Relaxed structures: P63/mmc MoS2(0001) on Amm2 BaTiO3(100)

9 cells of MoS2(0001) on 5 of BaTiO3(100), with [1-100] along [010]; the film is strained by +3.1% and −0.5% in the plane and −0.1% along its normal. The learned potential PET-MAD placed the film on the substrate, for up to three pairs of terminations. DFT then relaxed up to 6 Å on each side of the interface, with the rest of the substrate held and the rest of the film rigid, and the same atoms of each slab alone.

The interface (25 Ba, 36 Mo, 75 O, 72 S and 25 Ti atoms), relaxed in r2SCAN+rVV10:
233
Lattice="-4.0028 4.0134 0 -12.0613 -8.0268 0 0 0 56" pbc="T T F"
O -11.905 -5.929 6.735
O -13.963 -3.867 6.736
O -9.95 -3.867 6.736
O -5.936 -3.867 6.736
O -11.894 -1.916 6.735
O -7.88 -1.916 6.735
O -3.867 -1.916 6.735
O -5.926 0.146 6.736
O -1.912 0.146 6.736
O -3.857 2.098 6.735
Ti -10.105 -6.077 6.856
Ti -10.095 -2.063 6.856
Ti -6.081 -2.063 6.856
Ti -6.071 1.95 6.856
Ti -2.057 1.95 6.856
Ba -12.053 -8.021 8.653
O -14 -5.959 8.735
O -9.987 -5.959 8.735
Ba -12.043 -4.007 8.653
Ba -8.029 -4.007 8.653
O -9.976 -1.945 8.735
O -5.963 -1.945 8.735
Ba -8.018 0.006 8.653
Ba -4.005 0.006 8.653
O -5.952 2.068 8.735
Ti -10.11 -6.079 10.738
O -11.954 -5.962 10.721
O -13.998 -3.913 10.722
O -9.984 -3.913 10.722
O -5.971 -3.913 10.722
Ti -10.099 -2.066 10.738
Ti -6.086 -2.066 10.738
O -11.943 -1.949 10.721
O -7.929 -1.949 10.721
O -3.916 -1.949 10.721
O -5.96 0.1 10.722
O -1.947 0.1 10.722
Ti -6.075 1.947 10.738
Ti -2.062 1.947 10.738
O -3.906 2.065 10.721
Ba -12.056 -8.021 12.703
O -14.008 -5.965 12.703
O -9.994 -5.965 12.703
Ba -12.045 -4.008 12.703
Ba -8.032 -4.008 12.703
O -9.984 -1.952 12.703
O -5.97 -1.952 12.703
Ba -8.021 0.005 12.703
Ba -4.008 0.005 12.703
O -5.96 2.062 12.703
Ti -10.091 -6.062 14.688
O -11.975 -5.971 14.688
O -14.009 -3.932 14.688
O -9.995 -3.932 14.688
O -5.982 -3.932 14.688
O -11.964 -1.958 14.688
Ti -10.08 -2.048 14.688
O -7.951 -1.958 14.688
Ti -6.067 -2.048 14.688
O -3.937 -1.958 14.688
O -5.971 0.081 14.688
O -1.958 0.081 14.688
Ti -6.056 1.965 14.688
Ti -2.043 1.965 14.688
O -3.927 2.055 14.688
Ba -12.056 -8.021 16.674
O -14.008 -5.965 16.674
O -9.994 -5.965 16.674
Ba -12.045 -4.008 16.674
Ba -8.032 -4.008 16.674
O -9.984 -1.952 16.674
O -5.97 -1.952 16.674
Ba -8.021 0.005 16.674
Ba -4.008 0.005 16.674
O -5.96 2.062 16.674
Ti -10.091 -6.062 18.66
O -11.975 -5.971 18.66
O -14.009 -3.932 18.66
O -9.995 -3.932 18.66
O -5.982 -3.932 18.66
O -11.964 -1.958 18.66
Ti -10.08 -2.048 18.66
O -7.951 -1.958 18.66
Ti -6.067 -2.048 18.66
O -3.937 -1.958 18.66
O -5.971 0.081 18.66
O -1.958 0.081 18.66
Ti -6.056 1.965 18.66
Ti -2.043 1.965 18.66
O -3.927 2.055 18.66
Ba -12.054 -8.018 20.633
O -14.01 -5.966 20.617
O -9.996 -5.966 20.617
Ba -12.043 -4.005 20.633
Ba -8.03 -4.006 20.632
O -9.985 -1.954 20.617
O -5.973 -1.952 20.617
Ba -8.02 0.009 20.633
Ba -4.006 0.008 20.632
O -5.961 2.059 20.617
O -11.99 -5.977 22.655
Ti -10.078 -6.046 22.689
O -14.014 -3.947 22.655
O -10.001 -3.947 22.656
O -5.988 -3.946 22.652
O -11.979 -1.963 22.653
Ti -10.066 -2.034 22.689
O -7.966 -1.962 22.657
Ti -6.054 -2.032 22.688
O -3.952 -1.964 22.652
O -5.976 0.066 22.657
O -1.965 0.067 22.653
Ti -6.042 1.98 22.689
Ti -2.03 1.981 22.689
O -3.942 2.051 22.656
Ba -12.061 -8.021 24.554
O -14.007 -5.968 24.561
O -9.993 -5.967 24.562
Ba -12.053 -4.007 24.554
Ba -8.029 -4.015 24.551
O -5.967 -1.957 24.561
O -9.988 -1.949 24.561
Ba -8.032 0.011 24.555
Ba -4.008 -0.001 24.552
O -5.964 2.065 24.561
S -11.446 -5.424 27.721
S -14.563 -4.529 27.72
S -9.218 -3.189 27.724
S -12.326 -2.291 27.718
S -3.853 -1.851 27.716
S -6.973 -0.963 27.725
S -10.097 -0.071 27.716
S -1.628 0.374 27.719
S -4.74 1.276 27.723
Mo -11.892 -7.212 29.261
Mo -9.655 -4.982 29.261
Mo -12.773 -4.087 29.26
Mo -7.42 -2.753 29.261
Mo -10.538 -1.858 29.262
Mo -5.182 -0.521 29.261
Mo -8.305 0.372 29.26
Mo -2.947 1.709 29.261
Mo -6.068 2.599 29.262
S -11.449 -5.421 30.802
S -14.565 -4.526 30.802
S -9.211 -3.191 30.803
S -12.33 -2.298 30.803
S -3.858 -1.853 30.802
S -6.976 -0.96 30.802
S -10.094 -0.067 30.802
S -1.621 0.377 30.803
S -4.739 1.27 30.803
S -11.866 -7.232 33.897
S -9.63 -5.003 33.897
S -12.749 -4.111 33.897
S -7.395 -2.773 33.897
S -10.514 -1.881 33.897
S -5.159 -0.543 33.897
S -8.278 0.349 33.897
S -2.924 1.686 33.897
S -6.043 2.578 33.897
Mo -11.424 -5.442 35.443
Mo -14.543 -4.55 35.443
Mo -9.188 -3.212 35.443
Mo -12.307 -2.32 35.443
Mo -3.833 -1.874 35.443
Mo -6.953 -0.982 35.443
Mo -10.072 -0.09 35.443
Mo -1.598 0.355 35.443
Mo -4.717 1.247 35.443
S -11.868 -7.232 36.989
S -9.632 -5.002 36.989
S -12.752 -4.11 36.989
S -7.397 -2.772 36.989
S -10.516 -1.88 36.989
S -5.161 -0.543 36.989
S -8.28 0.349 36.989
S -2.926 1.687 36.989
S -6.045 2.579 36.989
S -11.426 -5.441 40.091
S -14.545 -4.549 40.091
S -9.19 -3.211 40.091
S -12.31 -2.319 40.091
S -3.836 -1.873 40.091
S -6.955 -0.981 40.091
S -10.074 -0.089 40.091
S -1.6 0.357 40.091
S -4.719 1.248 40.091
Mo -11.868 -7.232 41.636
Mo -9.632 -5.002 41.636
Mo -12.751 -4.11 41.636
Mo -7.397 -2.772 41.636
Mo -10.516 -1.88 41.636
Mo -5.161 -0.543 41.636
Mo -8.28 0.349 41.636
Mo -2.925 1.687 41.636
Mo -6.045 2.579 41.636
S -11.425 -5.441 43.183
S -14.544 -4.549 43.183
S -9.189 -3.212 43.183
S -12.308 -2.32 43.183
S -3.834 -1.874 43.183
S -6.954 -0.982 43.183
S -10.073 -0.09 43.183
S -1.599 0.356 43.183
S -4.718 1.248 43.183
S -11.87 -7.225 46.234
S -9.634 -4.995 46.234
S -12.753 -4.103 46.234
S -7.398 -2.765 46.234
S -10.518 -1.873 46.234
S -5.163 -0.536 46.234
S -8.282 0.356 46.234
S -2.927 1.694 46.234
S -6.046 2.586 46.234
Mo -11.427 -5.436 47.78
Mo -14.546 -4.544 47.78
Mo -9.192 -3.206 47.78
Mo -12.311 -2.314 47.78
Mo -3.837 -1.868 47.78
Mo -6.956 -0.976 47.78
Mo -10.075 -0.084 47.78
Mo -1.601 0.362 47.78
Mo -4.721 1.253 47.78
S -11.871 -7.225 49.325
S -9.636 -4.995 49.325
S -12.755 -4.103 49.325
S -7.4 -2.765 49.325
S -10.519 -1.873 49.325
S -5.164 -0.536 49.325
S -8.284 0.356 49.325
S -2.929 1.694 49.325
S -6.048 2.586 49.325

The strained slab of P63/mmc MoS2(0001) alone (36 Mo and 72 S atoms), relaxed in r2SCAN+rVV10:
108
Lattice="-4.0028 4.0134 0 -12.0613 -8.0268 0 0 0 35.84" pbc="T T F"
S -11.456 -5.408 7.122
S -14.575 -4.516 7.122
S -9.22 -3.178 7.122
S -12.339 -2.286 7.122
S -3.866 -1.841 7.122
S -6.985 -0.949 7.122
S -10.104 -0.057 7.122
S -1.631 0.389 7.122
S -4.75 1.281 7.122
Mo -11.9 -7.198 8.663
Mo -9.664 -4.968 8.664
Mo -12.784 -4.077 8.663
Mo -7.429 -2.739 8.664
Mo -10.548 -1.847 8.663
Mo -5.194 -0.509 8.663
Mo -8.313 0.382 8.663
Mo -2.958 1.72 8.663
Mo -6.077 2.612 8.664
S -11.456 -5.407 10.205
S -14.576 -4.516 10.205
S -9.22 -3.178 10.206
S -12.34 -2.286 10.205
S -3.866 -1.841 10.206
S -6.985 -0.949 10.206
S -10.104 -0.057 10.206
S -1.631 0.389 10.205
S -4.75 1.281 10.205
S -11.901 -7.199 13.275
S -9.666 -4.969 13.275
S -12.785 -4.077 13.275
S -7.43 -2.74 13.275
S -10.549 -1.848 13.275
S -5.195 -0.51 13.275
S -8.314 0.382 13.275
S -2.959 1.72 13.275
S -6.078 2.612 13.275
Mo -11.459 -5.408 14.821
Mo -14.578 -4.516 14.821
Mo -9.224 -3.179 14.821
Mo -12.343 -2.287 14.821
Mo -3.869 -1.841 14.821
Mo -6.988 -0.949 14.821
Mo -10.107 -0.057 14.821
Mo -1.633 0.389 14.821
Mo -4.753 1.281 14.821
S -11.904 -7.198 16.367
S -9.668 -4.969 16.367
S -12.787 -4.077 16.367
S -7.433 -2.739 16.367
S -10.552 -1.847 16.367
S -5.197 -0.509 16.367
S -8.316 0.383 16.367
S -2.961 1.72 16.367
S -6.081 2.612 16.367
S -11.462 -5.407 19.469
S -14.581 -4.516 19.469
S -9.226 -3.178 19.469
S -12.345 -2.286 19.469
S -3.871 -1.84 19.469
S -6.99 -0.948 19.469
S -10.11 -0.056 19.469
S -1.636 0.39 19.469
S -4.755 1.282 19.469
Mo -11.903 -7.198 21.015
Mo -9.668 -4.969 21.015
Mo -12.787 -4.077 21.015
Mo -7.432 -2.739 21.015
Mo -10.551 -1.847 21.015
Mo -5.197 -0.509 21.015
Mo -8.316 0.383 21.015
Mo -2.961 1.72 21.015
Mo -6.08 2.612 21.015
S -11.46 -5.408 22.561
S -14.579 -4.516 22.561
S -9.225 -3.178 22.561
S -12.344 -2.286 22.561
S -3.87 -1.84 22.561
S -6.989 -0.949 22.561
S -10.108 -0.057 22.561
S -1.634 0.389 22.561
S -4.753 1.281 22.561
S -11.905 -7.191 25.612
S -9.669 -4.962 25.612
S -12.789 -4.07 25.612
S -7.434 -2.732 25.612
S -10.553 -1.84 25.612
S -5.199 -0.502 25.612
S -8.318 0.39 25.612
S -2.963 1.727 25.612
S -6.082 2.619 25.612
Mo -11.463 -5.402 27.158
Mo -14.582 -4.51 27.158
Mo -6.108 -4.064 27.158
Mo -9.227 -3.173 27.158
Mo -12.346 -2.281 27.158
Mo -3.873 -1.835 27.158
Mo -6.992 -0.943 27.158
Mo -1.637 0.395 27.158
Mo -4.756 1.287 27.158
S -11.907 -7.191 28.703
S -9.671 -4.962 28.703
S -12.79 -4.07 28.703
S -7.436 -2.732 28.703
S -10.555 -1.84 28.703
S -5.2 -0.502 28.703
S -8.319 0.39 28.703
S -2.965 1.727 28.703
S -6.084 2.619 28.703
